Relaxed structures from a DFT study of HI adsorbed on Ni/Si-terminated NiSi(010) (axes b < a < c)

They can include metastable forms and reference structures, such as a clean host or a free molecule. Learned potentials proposed many of the starting structures, and made any amorphous part.

A slab (HINi40Si40), relaxed in rev-vdW-DF2 with the first 32 atoms held:
82
Lattice="11.2008 0 0 -5.6004 10.3126 0 0 0 22.5" pbc="T T F"
Ni 1.742 0.04 6
Ni 7.342 0.04 6
Si -0.473 0.931 6
Si 5.128 0.931 6
Ni 1.058 2.618 6
Ni 6.659 2.618 6
Si 3.273 3.509 6
Si 8.873 3.509 6
Ni 1.742 5.196 6
Ni 7.343 5.196 6
Si -0.473 6.087 6
Si 5.128 6.087 6
Ni 1.058 7.774 6
Ni 6.659 7.774 6
Si -2.328 8.666 6
Si 3.273 8.666 6
Si 2.328 1.647 7.682
Si 7.928 1.647 7.682
Ni -1.058 2.538 7.682
Ni 4.542 2.538 7.682
Si 0.473 4.225 7.682
Si 6.073 4.225 7.682
Ni -1.742 5.117 7.682
Ni 3.858 5.117 7.682
Si -3.273 6.803 7.682
Si 2.328 6.803 7.682
Ni -1.058 7.695 7.682
Ni 4.542 7.695 7.682
Si 0.473 9.382 7.682
Si 6.073 9.382 7.682
Ni -1.742 10.273 7.682
Ni 3.858 10.273 7.682
Si 5.142 0.934 9.342
Si -0.464 0.953 9.349
Ni 6.663 2.631 9.347
Si 3.248 3.511 9.341
Si 5.152 6.101 9.334
Si -2.338 8.678 9.348
Si 3.261 8.671 9.343
Ni 7.344 0.049 9.354
Ni 1.742 0.06 9.37
Ni 1.054 2.633 9.351
Si 8.88 3.513 9.363
Ni 1.737 5.201 9.372
Ni 7.356 5.203 9.359
Si -0.463 6.08 9.358
Ni 1.051 7.785 9.353
Ni 6.662 7.79 9.357
Si 7.914 1.64 11.044
Ni 4.525 2.543 10.984
Si 6.059 4.219 11.024
Ni 3.877 5.137 10.981
Si -3.255 6.791 11.044
Si 2.339 6.816 11.03
Ni -1.069 7.702 11.015
Ni 4.522 7.703 11.021
Si 0.459 9.383 11.038
Si 6.064 9.368 11.033
Ni -1.733 10.294 11.02
Ni 3.869 10.285 11
Si 2.314 1.677 11.084
Ni -1.077 2.535 11.068
Si 0.493 4.164 11.085
Ni -1.71 5.113 11.056
Ni 1.746 0.055 12.569
Ni 7.33 0.073 12.586
Si -0.379 0.884 12.636
Ni 6.618 2.652 12.583
Ni 1.78 5.238 12.561
Ni 7.313 5.229 12.576
Si -0.361 6.095 12.638
Ni 1.076 7.824 12.582
Ni 6.658 7.8 12.574
Si 5.184 0.906 12.668
Si 3.284 3.522 12.656
Si 8.738 3.485 12.658
Si 5.185 6.067 12.655
Si -2.403 8.633 12.66
Si 3.208 8.662 12.673
Ni 1.12 2.656 12.754
I 0.461 3.016 15.36
H 1.295 4.364 15.803

A slab (HINi40Si40), relaxed in rev-vdW-DF2 with the first 32 atoms held:
82
Lattice="11.2008 0 0 -5.6004 10.3126 0 0 0 22.5" pbc="T T F"
Ni 1.742 0.04 6
Ni 7.342 0.04 6
Si -0.473 0.931 6
Si 5.128 0.931 6
Ni 1.058 2.618 6
Ni 6.659 2.618 6
Si 3.273 3.509 6
Si 8.873 3.509 6
Ni 1.742 5.196 6
Ni 7.343 5.196 6
Si -0.473 6.087 6
Si 5.128 6.087 6
Ni 1.058 7.774 6
Ni 6.659 7.774 6
Si -2.328 8.666 6
Si 3.273 8.666 6
Si 2.328 1.647 7.682
Si 7.928 1.647 7.682
Ni -1.058 2.538 7.682
Ni 4.542 2.538 7.682
Si 0.473 4.225 7.682
Si 6.073 4.225 7.682
Ni -1.742 5.117 7.682
Ni 3.858 5.117 7.682
Si -3.273 6.803 7.682
Si 2.328 6.803 7.682
Ni -1.058 7.695 7.682
Ni 4.542 7.695 7.682
Si 0.473 9.382 7.682
Si 6.073 9.382 7.682
Ni -1.742 10.273 7.682
Ni 3.858 10.273 7.682
Ni 7.342 0.049 9.343
Ni 1.752 0.051 9.35
Si -0.441 0.934 9.337
Si 8.853 3.523 9.335
Si -0.457 6.094 9.342
Si 5.14 6.099 9.349
Si 3.26 8.666 9.34
Si 5.123 0.939 9.362
Ni 1.07 2.628 9.374
Ni 6.647 2.63 9.36
Si 3.273 3.502 9.364
Ni 1.754 5.203 9.352
Ni 7.341 5.207 9.357
Ni 1.059 7.787 9.352
Ni 6.663 7.798 9.373
Si -2.331 8.686 9.35
Si 7.946 1.642 11.021
Ni -1.073 2.555 10.978
Si 0.459 4.24 11.027
Si 6.055 4.212 11.046
Ni -1.721 5.13 11.018
Ni 3.87 5.128 11.022
Si -3.268 6.788 11.036
Si 2.341 6.808 11.04
Ni -1.069 7.706 11.004
Ni 4.534 7.712 11.018
Si 0.493 9.371 11.039
Ni 3.875 10.278 10.974
Si 2.307 1.581 11.086
Ni 4.51 2.531 11.072
Si 6.082 9.414 11.079
Ni -1.716 10.272 11.068
Ni 7.394 0.07 12.579
Si 5.279 0.907 12.646
Ni 1.011 2.653 12.56
Ni 6.696 2.653 12.575
Si 3.144 3.519 12.639
Ni 1.718 5.248 12.58
Ni 7.344 5.219 12.577
Ni 1.074 7.813 12.589
Ni 6.65 7.797 12.572
Si -2.434 8.626 12.63
Si -0.501 0.939 12.655
Si 8.822 3.487 12.658
Si -0.412 6.093 12.669
Si 5.204 6.061 12.659
Si 3.223 8.634 12.678
Ni 1.67 0.072 12.754
I 2.348 0.977 15.216
H -2.786 9.993 16.144

A slab (HINi40Si40), relaxed in rev-vdW-DF2 with the first 32 atoms held:
82
Lattice="11.2008 0 0 -5.6004 10.3126 0 0 0 22.5" pbc="T T F"
Ni 1.742 0.04 6
Ni 7.342 0.04 6
Si -0.473 0.931 6
Si 5.128 0.931 6
Ni 1.058 2.618 6
Ni 6.659 2.618 6
Si 3.273 3.509 6
Si 8.873 3.509 6
Ni 1.742 5.196 6
Ni 7.343 5.196 6
Si -0.473 6.087 6
Si 5.128 6.087 6
Ni 1.058 7.774 6
Ni 6.659 7.774 6
Si -2.328 8.666 6
Si 3.273 8.666 6
Si 2.328 1.647 7.682
Si 7.928 1.647 7.682
Ni -1.058 2.538 7.682
Ni 4.542 2.538 7.682
Si 0.473 4.225 7.682
Si 6.073 4.225 7.682
Ni -1.742 5.117 7.682
Ni 3.858 5.117 7.682
Si -3.273 6.803 7.682
Si 2.328 6.803 7.682
Ni -1.058 7.695 7.682
Ni 4.542 7.695 7.682
Si 0.473 9.382 7.682
Si 6.073 9.382 7.682
Ni -1.742 10.273 7.682
Ni 3.858 10.273 7.682
Si 5.144 0.933 9.34
Si -0.465 0.952 9.35
Ni 1.053 2.632 9.35
Ni 6.663 2.63 9.346
Si 3.247 3.513 9.34
Si 5.15 6.102 9.336
Si -2.338 8.676 9.348
Si 3.262 8.671 9.345
Ni 7.345 0.048 9.353
Ni 1.742 0.06 9.37
Si 8.88 3.515 9.363
Ni 1.735 5.202 9.374
Ni 7.357 5.204 9.361
Si -0.466 6.081 9.361
Ni 1.051 7.785 9.353
Ni 6.662 7.789 9.355
Si 7.91 1.635 11.042
Ni 4.527 2.541 10.979
Si 6.055 4.221 11.022
Ni 3.874 5.138 10.983
Si -3.255 6.795 11.046
Si 2.337 6.818 11.032
Ni -1.069 7.703 11.018
Ni 4.522 7.705 11.022
Si 0.459 9.383 11.037
Si 6.07 9.364 11.033
Ni -1.733 10.292 11.018
Ni 3.872 10.285 11.005
Si 2.318 1.679 11.08
Ni -1.082 2.534 11.067
Si 0.492 4.162 11.083
Ni -1.709 5.114 11.066
Ni 1.752 0.059 12.571
Ni 7.327 0.073 12.588
Si -0.364 0.891 12.626
Ni 6.61 2.65 12.579
Si 8.725 3.486 12.646
Ni 1.782 5.229 12.564
Ni 7.307 5.232 12.573
Si -0.354 6.099 12.639
Ni 1.078 7.828 12.585
Ni 6.659 7.802 12.58
Si 5.178 0.902 12.672
Si 3.293 3.516 12.657
Si 5.182 6.071 12.658
Si -2.4 8.635 12.667
Si 3.209 8.664 12.675
Ni 1.124 2.654 12.751
I 0.452 3.53 15.221
H -0.013 2.226 16.139

A slab (HINi40Si40), relaxed in rev-vdW-DF2 with the first 32 atoms held:
82
Lattice="11.2008 0 0 -5.6004 10.3126 0 0 0 22.5" pbc="T T F"
Ni 1.742 0.04 6
Ni 7.342 0.04 6
Si -0.473 0.931 6
Si 5.128 0.931 6
Ni 1.058 2.618 6
Ni 6.659 2.618 6
Si 3.273 3.509 6
Si 8.873 3.509 6
Ni 1.742 5.196 6
Ni 7.343 5.196 6
Si -0.473 6.087 6
Si 5.128 6.087 6
Ni 1.058 7.774 6
Ni 6.659 7.774 6
Si -2.328 8.666 6
Si 3.273 8.666 6
Si 2.328 1.647 7.682
Si 7.928 1.647 7.682
Ni -1.058 2.538 7.682
Ni 4.542 2.538 7.682
Si 0.473 4.225 7.682
Si 6.073 4.225 7.682
Ni -1.742 5.117 7.682
Ni 3.858 5.117 7.682
Si -3.273 6.803 7.682
Si 2.328 6.803 7.682
Ni -1.058 7.695 7.682
Ni 4.542 7.695 7.682
Si 0.473 9.382 7.682
Si 6.073 9.382 7.682
Ni -1.742 10.273 7.682
Ni 3.858 10.273 7.682
Si -0.449 0.945 9.334
Si 3.262 3.522 9.348
Si 8.861 3.515 9.343
Si -0.464 6.11 9.348
Si 5.142 6.09 9.342
Ni 6.663 7.787 9.346
Si 3.248 8.667 9.341
Ni 1.756 0.047 9.359
Ni 7.337 0.045 9.372
Si 5.137 0.923 9.359
Ni 1.062 2.634 9.357
Ni 6.652 2.629 9.353
Ni 1.741 5.217 9.37
Ni 7.344 5.205 9.354
Ni 1.054 7.79 9.351
Si -2.321 8.669 9.363
Si 2.346 1.635 11.044
Si 7.939 1.659 11.03
Ni -1.079 2.547 11.021
Ni 4.532 2.546 11.014
Si 0.463 4.212 11.033
Si 6.06 4.227 11.038
Ni -1.732 5.128 11
Ni 3.867 5.137 11.02
Si -3.287 6.796 11.044
Ni 4.525 7.7 10.984
Si 6.059 9.375 11.025
Ni 3.877 10.293 10.982
Si 2.314 6.833 11.084
Ni -1.077 7.692 11.067
Si 0.493 9.321 11.085
Ni -1.71 10.269 11.056
Ni 1.714 0.073 12.575
Ni 7.379 0.082 12.562
Si 5.239 0.94 12.637
Ni 1.058 2.644 12.574
Ni 6.676 2.668 12.582
Ni 1.746 5.211 12.569
Ni 7.329 5.23 12.586
Si -0.38 6.041 12.636
Ni 6.617 7.807 12.583
Si -0.414 0.912 12.655
Si 3.198 3.477 12.66
Si 8.809 3.506 12.673
Si 5.184 6.062 12.668
Si -2.464 8.64 12.658
Si 3.284 8.678 12.655
Ni 1.12 7.812 12.754
I 0.451 8.188 15.352
H 1.312 9.517 15.803
